Relaxed structures from a DFT study of Al(Me-amd)I adsorbed on Al/Ni-terminated NiAl(110)

They can include metastable forms and reference structures, such as a clean host or a free molecule. Learned potentials proposed many of the starting structures, and made any amorphous part.

A slab (Al33C4H9IN2Ni32), relaxed in rev-vdW-DF2 with the first 32 atoms held:
81
Lattice="9.9787 0 0 -3.3262 9.408 0 0 0 25" pbc="T T F"
Ni 0 0 6
Al 2.495 0 6
Ni 4.989 0 6
Al 7.484 0 6
Al -0.832 2.352 6
Ni 1.663 2.352 6
Al 4.158 2.352 6
Ni 6.652 2.352 6
Ni -1.663 4.704 6
Al 0.832 4.704 6
Ni 3.326 4.704 6
Al 5.821 4.704 6
Al -2.495 7.056 6
Ni 0 7.056 6
Al 2.495 7.056 6
Ni 4.989 7.056 6
Al 0.832 1.176 8.037
Ni 3.326 1.176 8.037
Al 5.821 1.176 8.037
Ni 8.316 1.176 8.037
Ni 0 3.528 8.037
Al 2.495 3.528 8.037
Ni 4.989 3.528 8.037
Al 7.484 3.528 8.037
Al -0.832 5.88 8.037
Ni 1.663 5.88 8.037
Al 4.158 5.88 8.037
Ni 6.653 5.88 8.037
Ni -1.663 8.232 8.037
Al 0.832 8.232 8.037
Ni 3.326 8.232 8.037
Al 5.821 8.232 8.037
Ni 6.655 2.345 10.03
Al 9.143 2.355 10.046
Al 0.834 4.701 10.033
Ni 8.311 4.713 10.027
Al 2.513 7.039 10.044
Ni -0.007 7.064 10.035
Ni 5.003 7.052 10.029
Al -0.83 9.404 10.028
Ni 1.663 9.403 10.032
Al 4.163 9.399 10.034
Ni 0.027 0.015 10.061
Ni 1.682 2.345 10.147
Al 4.17 2.354 10.05
Ni 3.314 4.669 10.063
Al 5.824 4.7 10.057
Al -2.487 7.059 10.076
Ni 8.277 1.159 11.949
Ni -0.014 3.571 11.928
Ni 3.38 1.11 11.956
Ni 4.998 3.513 11.976
Ni 1.684 5.823 11.951
Ni 6.656 5.861 11.989
Ni 3.375 8.219 11.964
Ni -1.592 8.289 12.035
Al 4.174 5.861 12.128
Al 0.92 8.159 12.103
Al 5.856 8.219 12.126
Al 5.824 1.16 12.179
Al 7.489 3.52 12.161
Al -0.826 5.894 12.166
Al 0.731 1.231 12.258
Al 2.514 3.438 12.436
Al 2.584 0.168 13.939
N 2.176 3.361 14.426
N 1.024 1.323 14.464
H 3.674 4.792 14.693
H 6.608 8.938 14.714
C 1.357 2.541 15.047
H 8.979 0.979 15.086
H 2.054 5.376 15.139
C 0 0.526 15.18
C 2.727 4.502 15.17
H 0.261 0.382 16.238
H 2.951 4.237 16.212
I 0.256 8.858 16.182
H -0.335 2.692 16.343
C 0.746 2.889 16.373
H 0.891 3.942 16.624
H 1.169 2.267 17.18

A slab (Al33C4H9IN2Ni32), relaxed in rev-vdW-DF2 with the first 32 atoms held:
81
Lattice="9.9787 0 0 -3.3262 9.408 0 0 0 25" pbc="T T F"
Ni 0 0 6
Al 2.495 0 6
Ni 4.989 0 6
Al 7.484 0 6
Al -0.832 2.352 6
Ni 1.663 2.352 6
Al 4.158 2.352 6
Ni 6.652 2.352 6
Ni -1.663 4.704 6
Al 0.832 4.704 6
Ni 3.326 4.704 6
Al 5.821 4.704 6
Al -2.495 7.056 6
Ni 0 7.056 6
Al 2.495 7.056 6
Ni 4.989 7.056 6
Al 0.832 1.176 8.037
Ni 3.326 1.176 8.037
Al 5.821 1.176 8.037
Ni 8.316 1.176 8.037
Ni 0 3.528 8.037
Al 2.495 3.528 8.037
Ni 4.989 3.528 8.037
Al 7.484 3.528 8.037
Al -0.832 5.88 8.037
Ni 1.663 5.88 8.037
Al 4.158 5.88 8.037
Ni 6.653 5.88 8.037
Ni -1.663 8.232 8.037
Al 0.832 8.232 8.037
Ni 3.326 8.232 8.037
Al 5.821 8.232 8.037
Ni 1.659 2.352 10.028
Ni -1.66 4.696 10.025
Ni 3.33 4.715 10.031
Al 5.826 4.699 10.041
Ni 0.009 7.057 10.029
Ni 4.99 7.06 10.047
Al -0.83 9.405 10.039
Al 4.158 9.398 10.028
Ni 6.642 9.403 10.031
Ni 5.013 0.027 10.064
Ni 6.644 2.311 10.072
Al 9.146 2.346 10.069
Al 4.152 2.363 10.061
Al 0.836 4.705 10.064
Al -2.482 7.045 10.055
Al 2.5 7.064 10.077
Ni 8.286 1.09 11.998
Ni 3.291 1.173 11.955
Ni 0.007 3.529 11.988
Ni 4.986 3.565 11.97
Ni 1.665 5.875 11.994
Ni 6.656 5.851 11.974
Ni -1.631 8.232 11.968
Ni 3.384 8.3 12.015
Al 0.816 1.17 12.148
Al 7.493 3.51 12.113
Al 0.855 8.224 12.118
Al 5.888 8.191 12.139
Al 2.496 3.529 12.162
Al -0.827 5.874 12.161
Al 4.151 5.897 12.169
Al 5.729 1.236 12.361
Al 7.612 0.191 14.142
N 5.86 1.035 14.579
H -0.448 3.004 14.74
H 1.031 8.991 14.758
H 3.768 1.241 14.993
H 5.105 3.647 15.065
C 4.613 0.56 15.191
N 7.813 1.895 15.151
C 6.519 2.08 15.223
C 8.851 2.801 15.587
C 5.778 3.22 15.829
I 5.022 7.825 15.85
H 8.459 3.76 15.952
H 6.442 4.01 16.197
H 4.739 0.423 16.277
H -0.543 2.318 16.386
H 5.151 2.866 16.662

A slab (Al33C4H9IN2Ni32), relaxed in rev-vdW-DF2 with the first 32 atoms held:
81
Lattice="9.9787 0 0 -3.3262 9.408 0 0 0 25" pbc="T T F"
Ni 0 0 6
Al 2.495 0 6
Ni 4.989 0 6
Al 7.484 0 6
Al -0.832 2.352 6
Ni 1.663 2.352 6
Al 4.158 2.352 6
Ni 6.652 2.352 6
Ni -1.663 4.704 6
Al 0.832 4.704 6
Ni 3.326 4.704 6
Al 5.821 4.704 6
Al -2.495 7.056 6
Ni 0 7.056 6
Al 2.495 7.056 6
Ni 4.989 7.056 6
Al 0.832 1.176 8.037
Ni 3.326 1.176 8.037
Al 5.821 1.176 8.037
Ni 8.316 1.176 8.037
Ni 0 3.528 8.037
Al 2.495 3.528 8.037
Ni 4.989 3.528 8.037
Al 7.484 3.528 8.037
Al -0.832 5.88 8.037
Ni 1.663 5.88 8.037
Al 4.158 5.88 8.037
Ni 6.653 5.88 8.037
Ni -1.663 8.232 8.037
Al 0.832 8.232 8.037
Ni 3.326 8.232 8.037
Al 5.821 8.232 8.037
Al 7.495 0.005 10.029
Ni 1.655 2.344 10.032
Ni 3.324 4.707 10.028
Al 5.823 4.705 10.04
Ni 8.317 4.697 10.027
Ni 0.008 7.054 10.025
Ni 4.989 7.069 10.035
Al -0.824 9.405 10.042
Ni 6.651 9.405 10.045
Ni 5.027 0.021 10.072
Ni 6.635 2.323 10.063
Al 9.141 2.345 10.076
Al 4.147 2.354 10.06
Al 0.831 4.699 10.063
Al -2.482 7.049 10.056
Al 2.498 7.057 10.064
Ni 8.274 1.105 12.01
Ni 3.294 1.169 11.97
Ni 0.004 3.528 11.995
Ni 4.98 3.562 11.957
Ni 1.662 5.874 11.986
Ni 6.66 5.854 11.968
Ni -1.636 8.239 11.976
Ni 3.392 8.279 11.992
Al 7.498 3.513 12.116
Al 0.851 8.232 12.112
Al 5.878 8.189 12.146
Al 0.814 1.178 12.169
Al 2.494 3.527 12.162
Al -0.827 5.878 12.16
Al 4.156 5.896 12.153
Al 5.742 1.242 12.356
Al 3.921 9.11 14.156
N 5.978 1.173 14.582
H 6.995 2.998 14.763
H 1.789 6.498 14.777
H 5.237 3.144 14.986
H 3.279 1.283 15.066
C 5.134 0.269 15.22
C 6.11 2.503 15.19
N 2.324 8.475 15.16
C 1.711 7.239 15.591
C 3.835 0.69 15.813
I 5.844 8.911 15.846
H 0.65 7.353 15.852
H -0.108 9.247 16.123
H 6.268 2.419 16.278
H 2.26 6.847 16.462
H 4.011 1.336 16.688

A slab (Al33C4H9IN2Ni32), relaxed in rev-vdW-DF2 with the first 32 atoms held:
81
Lattice="9.9787 0 0 -3.3262 9.408 0 0 0 25" pbc="T T F"
Ni 0 0 6
Al 2.495 0 6
Ni 4.989 0 6
Al 7.484 0 6
Al -0.832 2.352 6
Ni 1.663 2.352 6
Al 4.158 2.352 6
Ni 6.652 2.352 6
Ni -1.663 4.704 6
Al 0.832 4.704 6
Ni 3.326 4.704 6
Al 5.821 4.704 6
Al -2.495 7.056 6
Ni 0 7.056 6
Al 2.495 7.056 6
Ni 4.989 7.056 6
Al 0.832 1.176 8.037
Ni 3.326 1.176 8.037
Al 5.821 1.176 8.037
Ni 8.316 1.176 8.037
Ni 0 3.528 8.037
Al 2.495 3.528 8.037
Ni 4.989 3.528 8.037
Al 7.484 3.528 8.037
Al -0.832 5.88 8.037
Ni 1.663 5.88 8.037
Al 4.158 5.88 8.037
Ni 6.653 5.88 8.037
Ni -1.663 8.232 8.037
Al 0.832 8.232 8.037
Ni 3.326 8.232 8.037
Al 5.821 8.232 8.037
Ni 4.983 0.003 10.026
Ni 1.665 2.352 10.029
Ni 6.652 2.358 10.027
Al 9.146 2.351 10.042
Ni 3.332 4.713 10.032
Al 7.471 7.05 10.031
Al 2.486 7.059 10.043
Ni 4.987 7.059 10.043
Ni 6.655 9.395 10.041
Al 2.493 0.003 10.059
Al 7.474 0.006 10.056
Al 4.158 2.359 10.062
Ni -1.648 4.731 10.062
Al 0.84 4.704 10.06
Al 5.825 4.71 10.074
Ni -0.039 7.038 10.071
Ni 3.328 1.184 11.983
Ni 8.309 1.198 11.969
Ni 0.008 3.501 11.962
Ni 4.986 3.529 11.995
Ni 1.688 5.887 11.971
Ni 6.686 5.937 12.001
Ni -1.724 8.199 11.986
Ni 3.301 8.227 11.977
Al 7.472 3.539 12.117
Al 0.813 8.232 12.109
Al 0.833 1.166 12.156
Al 5.818 1.179 12.158
Al 2.495 3.53 12.162
Al 4.172 5.879 12.169
Al 5.771 8.266 12.155
Al -0.767 5.825 12.352
Al -2.13 7.5 14.181
N -0.99 5.928 14.601
H 7.84 4.185 14.776
H 3.36 0.592 14.884
H -0.394 3.906 14.989
H 1.702 5.607 15.069
C -1.217 4.608 15.202
C -0.069 6.76 15.226
N -0.482 8.003 15.163
H 1.344 9.019 15.587
C 0.255 9.177 15.583
C 1.196 6.243 15.815
I 5.925 7.799 15.854
H 1.874 7.048 16.119
H -1.363 4.696 16.292
H 3.255 0.073 16.591
H 0.975 5.616 16.693

A slab (Al33C4H9IN2Ni32), relaxed in rev-vdW-DF2 with the first 32 atoms held:
81
Lattice="9.9787 0 0 -3.3262 9.408 0 0 0 25" pbc="T T F"
Ni 0 0 6
Al 2.495 0 6
Ni 4.989 0 6
Al 7.484 0 6
Al -0.832 2.352 6
Ni 1.663 2.352 6
Al 4.158 2.352 6
Ni 6.652 2.352 6
Ni -1.663 4.704 6
Al 0.832 4.704 6
Ni 3.326 4.704 6
Al 5.821 4.704 6
Al -2.495 7.056 6
Ni 0 7.056 6
Al 2.495 7.056 6
Ni 4.989 7.056 6
Al 0.832 1.176 8.037
Ni 3.326 1.176 8.037
Al 5.821 1.176 8.037
Ni 8.316 1.176 8.037
Ni 0 3.528 8.037
Al 2.495 3.528 8.037
Ni 4.989 3.528 8.037
Al 7.484 3.528 8.037
Al -0.832 5.88 8.037
Ni 1.663 5.88 8.037
Al 4.158 5.88 8.037
Ni 6.653 5.88 8.037
Ni -1.663 8.232 8.037
Al 0.832 8.232 8.037
Ni 3.326 8.232 8.037
Al 5.821 8.232 8.037
Al 2.49 0.006 10.042
Ni 9.975 0.007 10.025
Ni 6.656 2.352 10.028
Ni -1.651 4.708 10.035
Al 0.832 4.716 10.028
Al 5.821 4.706 10.039
Ni -0.002 7.054 10.046
Ni 4.982 7.055 10.028
Ni 1.659 9.398 10.032
Al 4.163 2.342 10.06
Al -0.832 2.355 10.065
Ni 1.67 2.394 10.071
Ni 3.305 4.678 10.063
Al 2.49 7.048 10.077
Al 7.473 7.066 10.056
Al 4.153 9.406 10.063
Ni 3.33 1.143 11.97
Ni 8.31 1.174 11.986
Ni 5.024 3.531 11.957
Ni 0.023 3.608 11.993
Ni 1.609 5.816 12.011
Ni 6.624 5.88 11.968
Ni 3.325 8.237 11.995
Ni -1.666 8.26 11.975
Al 0.824 1.195 12.111
Al -0.893 5.92 12.145
Al 4.138 5.889 12.116
Al 5.82 1.175 12.162
Al 7.499 3.533 12.152
Al 0.839 8.216 12.169
Al 5.817 8.236 12.16
Al 2.583 3.475 12.355
Al 0.639 4.403 14.153
N 2.44 3.676 14.584
H 8.824 1.553 14.771
H 3.838 5.228 14.765
H 3.361 1.111 15.045
H 4.546 3.61 14.977
C 1.854 2.587 15.223
N 0.55 2.687 15.156
C 3.658 4.229 15.189
C -0.423 1.706 15.583
H 0.027 0.734 15.828
C 2.669 1.493 15.817
I -0.177 6.155 15.844
H 2.057 0.663 16.187
H 3.533 4.346 16.278
H 9.016 2.09 16.463
H 3.279 1.882 16.647

A slab (Al33C4H9IN2Ni32), relaxed in rev-vdW-DF2 with the first 32 atoms held:
81
Lattice="9.9787 0 0 -3.3262 9.408 0 0 0 25" pbc="T T F"
Ni 0 0 6
Al 2.495 0 6
Ni 4.989 0 6
Al 7.484 0 6
Al -0.832 2.352 6
Ni 1.663 2.352 6
Al 4.158 2.352 6
Ni 6.652 2.352 6
Ni -1.663 4.704 6
Al 0.832 4.704 6
Ni 3.326 4.704 6
Al 5.821 4.704 6
Al -2.495 7.056 6
Ni 0 7.056 6
Al 2.495 7.056 6
Ni 4.989 7.056 6
Al 0.832 1.176 8.037
Ni 3.326 1.176 8.037
Al 5.821 1.176 8.037
Ni 8.316 1.176 8.037
Ni 0 3.528 8.037
Al 2.495 3.528 8.037
Ni 4.989 3.528 8.037
Al 7.484 3.528 8.037
Al -0.832 5.88 8.037
Ni 1.663 5.88 8.037
Al 4.158 5.88 8.037
Ni 6.653 5.88 8.037
Ni -1.663 8.232 8.037
Al 0.832 8.232 8.037
Ni 3.326 8.232 8.037
Al 5.821 8.232 8.037
Ni 0.003 0.007 10.033
Ni 4.976 0.009 10.039
Ni 1.676 2.343 10.039
Al -0.825 2.351 10.041
Al 0.823 4.71 10.045
Ni 0.006 7.062 10.033
Al 2.492 7.062 10.041
Al -0.838 9.4 10.047
Al 4.166 9.402 10.045
Al 4.166 2.363 10.064
Ni 6.637 2.363 10.056
Ni 3.342 4.693 10.055
Al 5.813 4.692 10.106
Ni 8.297 4.711 10.063
Ni 5.003 7.04 10.062
Al -2.492 7.06 10.084
Ni 3.317 1.164 12.005
Ni 8.346 1.169 11.979
Ni -0.014 3.534 11.974
Ni 1.647 5.907 11.979
Ni 6.674 5.911 12.034
Ni 3.336 8.22 11.975
Ni -1.638 8.267 12.002
Al 5.881 1.115 12.089
Al 7.535 3.481 12.103
Al 2.418 3.565 12.087
Al 4.098 5.912 12.102
Al 0.838 1.192 12.182
Ni 4.912 3.419 12.171
Al -0.813 5.904 12.151
Al 0.844 8.243 12.181
Al 5.837 8.256 12.153
Al 3.922 2.026 14.028
I 5.878 4.755 14.363
H 1.365 3.849 15.231
H 6.456 0.174 15.262
N 4.83 1.415 15.613
N 3.052 2.703 15.614
C 5.986 0.702 16.104
C 2.01 3.588 16.082
C 3.979 2.113 16.377
H 6.742 1.383 16.535
H 2.418 4.531 16.49
H 1.376 3.115 16.851
H 2.391 9.358 16.867
C 4.093 2.23 17.861
H 4.997 2.807 18.114
H 4.204 1.236 18.317
H 3.223 2.734 18.297
